Relaxed structures from a DFT study of Mo(110) under a methylated silica monolayer that faces it with 4 hydroxyl groups per Si8O12 cell

They can include metastable forms and reference structures, such as a clean host or a free molecule. Learned potentials proposed many of the starting structures, and made any amorphous part.

A slab (C4H16Mo48O16Si8), relaxed in r2SCAN+rVV10 with the first 24 atoms held:
92
Lattice="5.4447 7.7 0 -7.2596 5.1333 0 0 0 30" pbc="T T F"
Mo 0 0 7.5
Mo -3.63 2.567 7.5
Mo -0.907 2.567 7.5
Mo 1.815 2.567 7.5
Mo -4.537 5.133 7.5
Mo -1.815 5.133 7.5
Mo 0.907 5.133 7.5
Mo 3.63 5.133 7.5
Mo -2.722 7.7 7.5
Mo 0 7.7 7.5
Mo 2.722 7.7 7.5
Mo -0.907 10.267 7.5
Mo -1.815 1.283 9.723
Mo 0.907 1.283 9.723
Mo -5.445 3.85 9.723
Mo -2.722 3.85 9.723
Mo 0 3.85 9.723
Mo 2.722 3.85 9.723
Mo -3.63 6.417 9.723
Mo -0.907 6.417 9.723
Mo 1.815 6.417 9.723
Mo 4.537 6.417 9.723
Mo -1.815 8.983 9.723
Mo 0.907 8.983 9.723
Mo -0.908 2.568 11.942
Mo -4.542 5.128 11.947
Mo -0.012 0.008 11.969
Mo -3.616 2.56 11.956
Mo -1.838 5.147 11.959
Mo 0.906 5.128 11.95
Mo 3.629 5.137 11.964
Mo -5.422 7.684 11.966
Mo -2.723 7.7 11.955
Mo 0.005 7.702 11.957
Mo 2.716 7.697 11.952
Mo -0.904 10.268 11.95
Mo -2.732 3.866 14.042
Mo -6.326 6.405 14.047
Mo 0.025 3.879 14.059
Mo -0.894 6.426 14.061
Mo 1.812 6.415 14.122
Mo 4.531 6.41 14.068
Mo -4.524 8.99 14.067
Mo -1.808 8.989 14.094
Mo 0.912 8.971 14.077
Mo -0.009 11.525 14.102
Mo -1.811 1.317 14.188
Mo -3.645 6.41 14.251
O -1.362 1.496 16.374
H -0.896 4.578 16.428
H -0.848 8.042 16.351
H -1.054 2.423 16.538
O -3.55 6.404 16.557
H -2.766 6.994 16.731
O -0.725 3.981 17.206
O -1.404 7.865 17.16
O 3.394 6.926 17.507
O -4.066 4.044 17.687
Si 3.463 8.511 17.729
O 1.633 5.068 17.88
Si -4.124 5.645 17.895
O 2.01 9.146 18.036
O -5.637 6.13 18.223
O -3.05 9.637 18.231
Si 0.237 4.488 18.427
Si 3.056 5.625 18.426
Si -1.603 8.942 18.371
O -0.448 10.055 18.439
Si 1.131 10.404 18.58
O -0.956 1.126 18.942
O -3.167 6.042 19.14
Si 0.563 1.569 19.325
O 0.566 3.195 19.347
O -0.528 5.594 19.323
O -1.553 8.032 19.72
Si -1.79 6.429 19.918
C 2.921 6.084 20.211
C -3.851 2.981 20.345
H -2.767 3.096 20.424
H 2.155 6.85 20.359
H 3.867 6.473 20.596
H -4.317 3.871 20.77
H 2.643 5.212 20.809
H 1.304 9.819 20.95
H -6.401 4.984 21.045
C -6.299 6.071 21.006
H -5.276 6.326 21.289
H 0.283 1.365 21.748
C -1.954 6.086 21.717
H -2.123 5.026 21.91
H -2.783 6.65 22.149
H -1.042 6.382 22.24

A slab (C4H16Mo48O16Si8), relaxed in r2SCAN+rVV10 with the first 24 atoms held:
92
Lattice="5.4447 7.7 0 -7.2596 5.1333 0 0 0 30" pbc="T T F"
Mo 0 0 7.5
Mo -3.63 2.567 7.5
Mo -0.907 2.567 7.5
Mo 1.815 2.567 7.5
Mo -4.537 5.133 7.5
Mo -1.815 5.133 7.5
Mo 0.907 5.133 7.5
Mo 3.63 5.133 7.5
Mo -2.722 7.7 7.5
Mo 0 7.7 7.5
Mo 2.722 7.7 7.5
Mo -0.907 10.267 7.5
Mo -1.815 1.283 9.723
Mo 0.907 1.283 9.723
Mo -5.445 3.85 9.723
Mo -2.722 3.85 9.723
Mo 0 3.85 9.723
Mo 2.722 3.85 9.723
Mo -3.63 6.417 9.723
Mo -0.907 6.417 9.723
Mo 1.815 6.417 9.723
Mo 4.537 6.417 9.723
Mo -1.815 8.983 9.723
Mo 0.907 8.983 9.723
Mo -0.908 2.563 11.949
Mo -2.72 7.702 11.946
Mo 2.729 7.707 11.945
Mo -0.912 10.26 11.946
Mo 1.814 2.566 11.956
Mo -4.541 5.132 11.959
Mo -1.816 5.134 11.955
Mo 0.908 5.135 11.952
Mo 3.619 5.148 11.963
Mo 0.019 7.695 11.961
Mo 1.797 10.274 11.967
Mo -1.801 12.817 11.966
Mo -2.706 3.852 14.05
Mo -4.535 8.971 14.049
Mo 0.904 8.985 14.044
Mo -2.718 11.548 14.049
Mo -1.809 1.286 14.112
Mo 0.91 1.298 14.063
Mo -0.017 3.833 14.099
Mo -3.622 6.44 14.103
Mo -0.921 6.412 14.052
Mo -1.816 8.977 14.108
Mo -5.442 3.866 14.24
Mo 1.803 6.407 14.217
H -2.471 5.618 16.321
H 1.211 3.135 16.379
O 1.588 6.208 16.45
O -5.233 4.118 16.509
H -4.523 4.804 16.555
H 1.216 5.296 16.558
O -3.093 5.678 17.099
O 0.992 3.712 17.161
O 2.889 8.155 17.655
Si 2.413 6.633 17.804
O -1.086 9.965 17.878
Si 0.106 11.031 17.949
O -1.328 2.719 18.019
O 3.673 5.662 17.997
O -3.003 8.208 17.98
O 1.497 10.313 18.282
Si 0.181 3.096 18.432
Si -2.751 6.658 18.353
Si -2.569 1.819 18.538
Si -2.551 9.67 18.516
O -1.231 6.458 18.859
O 0.94 1.81 19.033
O -5.665 4.407 19.116
O 1.408 6.514 19.071
O -3.788 6.238 19.53
O 0.132 4.264 19.555
Si 0.043 5.883 19.686
Si -5.356 5.865 19.762
C 3.05 9.148 20.34
C -2.498 9.695 20.362
H 3.92 8.51 20.517
H 2.17 8.627 20.72
H -2.138 10.66 20.727
H -1.836 8.918 20.751
H -3.495 9.523 20.774
H -2.26 2.367 20.914
C -0.087 6.334 21.464
C -5.692 5.821 21.569
H -0.058 7.416 21.601
H -6.722 5.525 21.776
H -1.024 5.967 21.887
H 0.737 5.901 22.035
H -5.532 6.805 22.015
H -5.03 5.111 22.069

A slab (C4H16Mo48O16Si8), relaxed in r2SCAN+rVV10 with the first 24 atoms held:
92
Lattice="5.4447 7.7 0 -7.2596 5.1333 0 0 0 30" pbc="T T F"
Mo 0 0 7.5
Mo -3.63 2.567 7.5
Mo -0.907 2.567 7.5
Mo 1.815 2.567 7.5
Mo -4.537 5.133 7.5
Mo -1.815 5.133 7.5
Mo 0.907 5.133 7.5
Mo 3.63 5.133 7.5
Mo -2.722 7.7 7.5
Mo 0 7.7 7.5
Mo 2.722 7.7 7.5
Mo -0.907 10.267 7.5
Mo -1.815 1.283 9.723
Mo 0.907 1.283 9.723
Mo -5.445 3.85 9.723
Mo -2.722 3.85 9.723
Mo 0 3.85 9.723
Mo 2.722 3.85 9.723
Mo -3.63 6.417 9.723
Mo -0.907 6.417 9.723
Mo 1.815 6.417 9.723
Mo 4.537 6.417 9.723
Mo -1.815 8.983 9.723
Mo 0.907 8.983 9.723
Mo -3.63 2.567 11.942
Mo -1.81 5.13 11.939
Mo 0.003 7.696 11.941
Mo 5.438 7.694 11.945
Mo -0.894 2.557 11.967
Mo 1.812 2.572 11.962
Mo -4.556 5.144 11.961
Mo 0.92 5.129 11.971
Mo 3.631 5.136 11.957
Mo -2.727 7.709 11.958
Mo 2.712 7.708 11.965
Mo -0.896 10.26 11.96
Mo -1.807 1.291 14.046
Mo -5.442 3.874 14.046
Mo -3.619 6.408 14.029
Mo -1.802 8.982 14.049
Mo -2.703 3.878 14.094
Mo -0.005 3.874 14.063
Mo -0.908 6.411 14.104
Mo 1.819 6.412 14.071
Mo -2.726 11.54 14.106
Mo 0.899 1.279 14.218
Mo 2.724 3.853 14.186
Mo 0.91 8.984 14.177
H -2.429 5.885 16.305
H 1.481 10.191 16.284
O 1.164 9.268 16.423
O 0.903 1.519 16.491
H 1.564 2.244 16.612
H -3.635 7.758 16.792
O -4.355 8.432 16.808
O -2.701 6.21 17.214
O -1.404 12.091 17.741
Si 0.282 0.859 17.855
O 0.478 7.23 17.911
Si 0.603 8.828 17.895
O -1.251 1.315 18.093
O -2.492 3.683 18.123
Si 2.835 4.138 18.226
O -0.822 9.522 18.196
O 1.349 4.753 18.304
O -3.315 10.426 18.316
Si -2.445 5.259 18.502
Si -1.76 10.775 18.626
Si -2.269 2.279 18.926
Si 0.514 5.992 18.961
O 1.702 9.282 19
O -6.101 6.517 19.113
O -1.017 5.527 19.222
O -4.142 8.227 19.441
O -3.618 5.612 19.572
Si -4.709 6.77 19.914
H 2.328 6.75 20.422
C -1.525 11.115 20.425
C -1.651 2.554 20.64
H -0.667 3.024 20.618
C 1.286 6.459 20.57
H -0.469 11.296 20.64
H -2.092 11.993 20.746
H 0.767 7.297 21.038
H -1.853 10.262 21.023
H -1.566 1.608 21.18
H -2.328 3.205 21.197
H 1.263 5.613 21.263
C -5.027 6.782 21.724
H 1.494 2.407 21.987
H -5.403 5.814 22.061
H -4.108 6.996 22.273

A slab (C4H16Mo48O16Si8), relaxed in r2SCAN+rVV10 with the first 24 atoms held:
92
Lattice="5.4447 7.7 0 -7.2596 5.1333 0 0 0 30" pbc="T T F"
Mo 0 0 7.5
Mo -3.63 2.567 7.5
Mo -0.907 2.567 7.5
Mo 1.815 2.567 7.5
Mo -4.537 5.133 7.5
Mo -1.815 5.133 7.5
Mo 0.907 5.133 7.5
Mo 3.63 5.133 7.5
Mo -2.722 7.7 7.5
Mo 0 7.7 7.5
Mo 2.722 7.7 7.5
Mo -0.907 10.267 7.5
Mo -1.815 1.283 9.723
Mo 0.907 1.283 9.723
Mo -5.445 3.85 9.723
Mo -2.722 3.85 9.723
Mo 0 3.85 9.723
Mo 2.722 3.85 9.723
Mo -3.63 6.417 9.723
Mo -0.907 6.417 9.723
Mo 1.815 6.417 9.723
Mo 4.537 6.417 9.723
Mo -1.815 8.983 9.723
Mo 0.907 8.983 9.723
Mo 1.811 2.566 11.946
Mo 3.623 5.141 11.938
Mo 5.437 7.701 11.939
Mo -3.624 2.571 11.954
Mo -0.897 2.557 11.965
Mo -4.554 5.138 11.958
Mo -1.813 5.126 11.951
Mo 0.898 5.141 11.966
Mo -2.71 7.688 11.956
Mo 0.012 7.695 11.959
Mo 2.708 7.714 11.971
Mo -0.889 10.262 11.957
Mo -5.45 3.862 14.037
Mo -3.628 6.432 14.031
Mo -1.833 8.985 14.003
Mo -2.729 3.851 14.105
Mo 0.008 3.863 14.06
Mo 1.819 6.415 14.079
Mo 4.524 6.421 14.095
Mo -4.515 9.007 14.101
Mo 3.622 8.985 14.073
Mo 0.902 1.295 14.192
Mo -0.889 6.382 14.204
Mo 0.918 8.967 14.235
H -5.293 7.354 16.234
H -2.768 9.896 16.217
O -6.068 6.775 16.443
H -1.987 7.221 16.397
O -1.225 6.621 16.55
O 0.444 9.04 16.537
H -0.487 9.348 16.54
O -2.348 9.733 17.115
O -2.524 4.682 17.893
Si -1.29 5.72 17.919
Si -6.297 6.324 17.998
O 5.156 7.892 18.034
O 2.586 8.588 18.005
Si 1.105 9.211 18.028
O 0.13 4.976 18.059
O 2.587 3.868 18.259
Si -3.289 9.836 18.432
O 1.001 10.764 18.412
O -4.95 5.649 18.566
Si -3.841 4.494 18.836
O 3.442 6.176 18.841
Si 3.739 7.769 18.817
O 0.546 2.477 18.899
Si 1.104 4.005 18.933
O -1.637 6.684 19.182
O 0.228 8.453 19.155
O -2.353 9.217 19.612
Si -1.192 8.097 19.855
H -1.357 1.737 20.584
C -3.44 4.483 20.638
C 3.806 8.384 20.554
C 1.155 4.61 20.674
H 1.496 5.647 20.708
H -2.633 3.78 20.857
H -3.138 5.469 20.988
H 2.83 8.272 21.034
H 0.159 4.562 21.122
H 4.537 7.821 21.14
H -4.318 4.167 21.207
H 1.832 4.007 21.283
C -0.966 7.915 21.67
H -0.208 7.164 21.902
H -0.652 8.863 22.112
H -1.899 7.617 22.152

A slab (C4H16Mo48O16Si8), relaxed in r2SCAN+rVV10 with the first 24 atoms held:
92
Lattice="5.4447 7.7 0 -7.2596 5.1333 0 0 0 30" pbc="T T F"
Mo 0 0 7.5
Mo -3.63 2.567 7.5
Mo -0.907 2.567 7.5
Mo 1.815 2.567 7.5
Mo -4.537 5.133 7.5
Mo -1.815 5.133 7.5
Mo 0.907 5.133 7.5
Mo 3.63 5.133 7.5
Mo -2.722 7.7 7.5
Mo 0 7.7 7.5
Mo 2.722 7.7 7.5
Mo -0.907 10.267 7.5
Mo -1.815 1.283 9.723
Mo 0.907 1.283 9.723
Mo -5.445 3.85 9.723
Mo -2.722 3.85 9.723
Mo 0 3.85 9.723
Mo 2.722 3.85 9.723
Mo -3.63 6.417 9.723
Mo -0.907 6.417 9.723
Mo 1.815 6.417 9.723
Mo 4.537 6.417 9.723
Mo -1.815 8.983 9.723
Mo 0.907 8.983 9.723
Mo 1.815 2.566 11.94
Mo -1.815 5.138 11.946
Mo 1.807 10.26 11.945
Mo -1.814 12.831 11.944
Mo -0.928 2.581 11.964
Mo -4.522 5.119 11.958
Mo 0.918 5.13 11.959
Mo -2.728 7.709 11.962
Mo 0.002 7.701 11.951
Mo 2.735 7.69 11.97
Mo -3.627 10.262 11.962
Mo -0.919 10.277 11.967
Mo -1.815 1.302 14.047
Mo -5.435 3.854 14.048
Mo 0.001 3.851 14.043
Mo -3.628 6.426 14.042
Mo 0.904 1.287 14.066
Mo -0.889 6.433 14.089
Mo 1.818 6.416 14.059
Mo -1.814 8.984 14.075
Mo 0.903 8.975 14.116
Mo -2.721 3.856 14.222
Mo -4.537 8.973 14.156
Mo -2.71 11.544 14.213
H 1.525 2.857 16.016
H 5.075 7.694 16.296
O -2.568 4.009 16.448
H -2.005 7.049 16.413
O 4.721 6.802 16.524
H -2.195 4.916 16.616
O 2.111 3.201 16.756
O -1.825 6.44 17.18
O 1.793 9.568 17.583
Si -3.29 3.418 17.799
O -4.611 4.274 18.112
Si 4.319 6.537 18.092
O 0.531 7.334 18.098
Si 1.615 2.803 18.241
O -6.172 6.406 18.306
O -3.403 10.145 18.254
Si -0.996 6.985 18.478
O 3.15 7.534 18.562
Si 1.727 8.303 18.61
O 0.415 3.773 18.727
O -2.233 3.539 19.02
Si -5.722 5.02 19.026
O -1.719 8.281 19.115
O -1.646 11.844 19.052
O -4.387 8.007 19.27
Si -3.131 9.03 19.407
Si -0.867 4.179 19.626
O -1.021 5.798 19.578
C 1.393 8.844 20.345
H 0.475 9.437 20.387
C -5.079 5.22 20.741
H -4.105 5.712 20.726
H 2.212 9.442 20.745
H 1.251 7.975 20.993
C -3.092 9.731 21.109
H -4.961 4.241 21.213
H 3.275 5.199 21.3
H -2.218 10.365 21.257
H -0.628 2.516 21.399
C -0.674 3.607 21.364
H -5.752 5.817 21.359
H 0.245 3.996 21.807
H -3.064 8.926 21.848
H -1.513 3.929 21.983

A slab (C4H16O16Si8), relaxed in r2SCAN+rVV10 with the first 44 atoms held:
44
Lattice="5.4447 7.7 0 -7.2596 5.1333 0 0 0 30" pbc="T T F"
Si 2.011 6.191 17.787
H 1.056 2.083 16.635
H 0.937 4.642 16.605
H -3.975 5.395 16.605
H -1.523 6.136 16.635
O -4.867 5.009 16.654
O 1.004 5.611 16.654
O 0.626 2.833 17.064
O -2.374 6.291 17.064
O 2.03 7.795 17.613
O -1.139 11.013 17.613
O 3.495 5.548 17.675
O 1.467 10.381 17.675
Si -5.077 3.866 17.787
O -1.532 1.766 18.252
O -2.087 8.681 18.252
Si 2.315 9.192 18.393
Si -2.361 10.279 18.393
Si -0.139 2.532 18.479
Si -2.345 7.112 18.479
O -0.462 3.966 19.143
O -3.805 6.939 19.143
O -4.941 4.546 19.27
O 1.415 5.836 19.27
O 0.821 1.628 19.421
O -1.172 6.509 19.421
Si -0.052 5.391 19.817
Si -5.012 6.078 19.817
C 1.833 9.071 20.171
C -2.408 10.774 20.171
H 4.741 6.725 20.257
H 0.773 8.814 20.257
H 2.405 8.298 20.688
H 1.992 10.024 20.679
H -3.254 10.306 20.679
H -1.489 10.492 20.688
C 0.016 5.236 21.648
C -4.843 6.065 21.648
H 0.766 4.501 21.944
H -3.9 5.602 21.944
H -0.947 4.916 22.051
H -5.656 5.502 22.109
H 0.275 6.191 22.109
H -4.862 7.079 22.051
